Relaxed surfaces of SnCu2Ni (Pmn21)

Miller indices refer to the conventional cell with roughly a = 4.3 Å, b = 4.6 Å, c = 5.5 Å. A slab's termination, or an adsorbate's site, needn't be the most stable one. Unless it was free, the lattice is the bulk crystal's, which may come from another functional.

A (010) slab (8 Cu, 4 Ni and 4 Sn atoms), relaxed in r2SCAN:
16
Lattice="4.3056 0 0 0 5.4378 0 0 0 21.8366" pbc="T T F"
Sn 0 0.058 7.096
Cu 0 2.75 7.414
Cu 2.153 4.097 7.819
Ni 2.153 1.355 7.885
Cu 0 1.315 9.429
Ni 0 4.118 9.463
Cu 2.153 0.002 10.027
Sn 2.153 2.726 10.074
Sn 0 0.007 11.762
Cu 0 2.721 11.809
Ni 2.153 1.399 12.374
Cu 2.153 4.034 12.408
Cu 0 1.378 14.017
Ni 0 4.074 13.952
Cu 2.153 0.031 14.422
Sn 2.153 2.777 14.741

A (010) slab with H added as an adsorbate (16 Cu, 1 H, 8 Ni and 8 Sn atoms), relaxed in r2SCAN with the first 16 atoms held:
33
Lattice="4.3056 5.4378 0 -4.3056 5.4378 0 0 0 21.8366" pbc="T T F"
Sn 0 0.058 5.846
Sn 0 5.496 5.846
Cu 0 2.75 6.164
Cu 0 8.187 6.164
Cu -2.153 4.097 6.569
Cu 2.153 4.097 6.569
Ni -2.153 6.793 6.635
Ni 2.153 6.793 6.635
Cu 0 1.315 8.179
Ni 0 4.118 8.213
Cu 0 6.753 8.179
Ni 0 9.556 8.213
Sn -2.153 2.726 8.824
Sn 2.153 2.726 8.824
Cu -2.153 5.44 8.777
Cu 2.153 5.44 8.777
Sn 0.003 0.003 10.513
Sn -0.001 5.446 10.502
Cu 0.003 2.734 10.614
Cu 0.002 8.142 10.593
Cu -2.152 4.039 11.15
Cu 2.153 4.049 11.149
Ni -2.157 6.829 11.105
Ni 2.164 6.824 11.096
Ni -0.036 9.511 12.72
Cu -0.049 1.345 12.793
Ni -0.025 4.107 12.77
Cu -0.022 6.794 12.814
Cu -2.216 5.465 13.176
Cu 2.119 5.457 13.223
Sn 2.127 2.749 13.456
Sn -2.178 2.782 13.467
H 0.364 5.357 13.724

A (010) slab with H added as an adsorbate (16 Cu, 1 H, 8 Ni and 8 Sn atoms), relaxed in r2SCAN with the first 16 atoms held:
33
Lattice="4.3056 5.4378 0 -4.3056 5.4378 0 0 0 21.8366" pbc="T T F"
Sn 0 0.058 5.846
Sn 0 5.496 5.846
Cu 0 2.75 6.164
Cu 0 8.187 6.164
Cu -2.153 4.097 6.569
Cu 2.153 4.097 6.569
Ni -2.153 6.793 6.635
Ni 2.153 6.793 6.635
Cu 0 1.315 8.179
Ni 0 4.118 8.213
Cu 0 6.753 8.179
Ni 0 9.556 8.213
Sn -2.153 2.726 8.824
Sn 2.153 2.726 8.824
Cu -2.153 5.44 8.777
Cu 2.153 5.44 8.777
Sn 0 0.01 10.502
Sn 0 5.442 10.511
Cu 0 2.708 10.585
Cu 0 8.173 10.609
Ni -2.145 6.828 11.108
Ni 2.145 6.828 11.108
Cu -2.152 4.047 11.15
Cu 2.152 4.047 11.15
Ni 0 4.073 12.717
Cu 0 1.379 12.801
Cu 0 6.782 12.792
Ni 0 9.536 12.764
Cu -2.161 5.463 13.2
Cu 2.161 5.463 13.2
Sn -2.153 2.769 13.465
Sn 2.153 2.769 13.465
H 0 10.804 13.726

A (010) slab (16 Cu, 8 Ni and 8 Sn atoms), relaxed in HSE06+D4 with the first 16 atoms held:
32
Lattice="4.3056 5.4378 0 -4.3056 5.4378 0 0 0 21.8366" pbc="T T F"
Sn 0 0.058 5.846
Sn 0 5.496 5.846
Cu 0 2.75 6.164
Cu 0 8.187 6.164
Cu -2.153 4.097 6.569
Cu 2.153 4.097 6.569
Ni -2.153 6.793 6.635
Ni 2.153 6.793 6.635
Cu 0 1.315 8.179
Ni 0 4.118 8.213
Cu 0 6.753 8.179
Ni 0 9.556 8.213
Sn -2.153 2.726 8.824
Sn 2.153 2.726 8.824
Cu -2.153 5.44 8.777
Cu 2.153 5.44 8.777
Sn 0 0.011 10.476
Cu 0 2.72 10.498
Sn 0 5.449 10.476
Cu 0 8.158 10.498
Cu -2.153 4.079 11.068
Cu 2.153 4.079 11.068
Ni -2.153 6.824 11.051
Ni 2.153 6.824 11.051
Ni 0 4.066 12.649
Ni 0 9.504 12.649
Cu 0 1.381 12.721
Cu 0 6.819 12.721
Cu -2.153 5.478 13.144
Cu 2.153 5.478 13.144
Sn -2.153 2.786 13.321
Sn 2.153 2.786 13.321

A (010) slab with H added as an adsorbate (16 Cu, 1 H, 8 Ni and 8 Sn atoms), relaxed in HSE06+D4 with the first 16 atoms held:
33
Lattice="4.3056 5.4378 0 -4.3056 5.4378 0 0 0 21.8366" pbc="T T F"
Sn 0 0.058 5.846
Sn 0 5.496 5.846
Cu 0 2.75 6.164
Cu 0 8.187 6.164
Cu -2.153 4.097 6.569
Cu 2.153 4.097 6.569
Ni -2.153 6.793 6.635
Ni 2.153 6.793 6.635
Cu 0 1.315 8.179
Ni 0 4.118 8.213
Cu 0 6.753 8.179
Ni 0 9.556 8.213
Sn -2.153 2.726 8.824
Sn 2.153 2.726 8.824
Cu -2.153 5.44 8.777
Cu 2.153 5.44 8.777
Sn 0.005 0.005 10.476
Sn -0.004 5.454 10.468
Cu 0.004 8.142 10.53
Cu 0.003 2.743 10.555
Ni -2.162 6.818 11.04
Ni 2.169 6.813 11.034
Cu -2.151 4.084 11.071
Cu 2.155 4.094 11.066
Ni -0.016 4.104 12.717
Ni -0.027 9.51 12.671
Cu -0.042 1.344 12.755
Cu -0.018 6.788 12.773
Cu -2.174 5.47 13.167
Cu 2.093 5.463 13.204
Sn -2.18 2.782 13.306
Sn 2.137 2.76 13.295
H 0.302 5.317 13.704

A (010) slab with H added as an adsorbate (16 Cu, 1 H, 8 Ni and 8 Sn atoms), relaxed in HSE06+D4 with the first 16 atoms held:
33
Lattice="4.3056 5.4378 0 -4.3056 5.4378 0 0 0 21.8366" pbc="T T F"
Sn 0 0.058 5.846
Sn 0 5.496 5.846
Cu 0 2.75 6.164
Cu 0 8.187 6.164
Cu -2.153 4.097 6.569
Cu 2.153 4.097 6.569
Ni -2.153 6.793 6.635
Ni 2.153 6.793 6.635
Cu 0 1.315 8.179
Ni 0 4.118 8.213
Cu 0 6.753 8.179
Ni 0 9.556 8.213
Sn -2.153 2.726 8.824
Sn 2.153 2.726 8.824
Cu -2.153 5.44 8.777
Cu 2.153 5.44 8.777
Sn 0 0.016 10.467
Cu 0 2.705 10.528
Sn 0 5.442 10.474
Cu 0 8.179 10.552
Ni -2.138 6.816 11.04
Ni 2.138 6.816 11.04
Cu -2.151 4.089 11.071
Cu 2.151 4.089 11.071
Ni 0 4.077 12.675
Ni 0 9.529 12.708
Cu 0 1.363 12.761
Cu 0 6.772 12.759
Cu -2.198 5.466 13.19
Cu 2.198 5.466 13.19
Sn -2.147 2.77 13.304
Sn 2.147 2.77 13.304
H 0 10.757 13.7
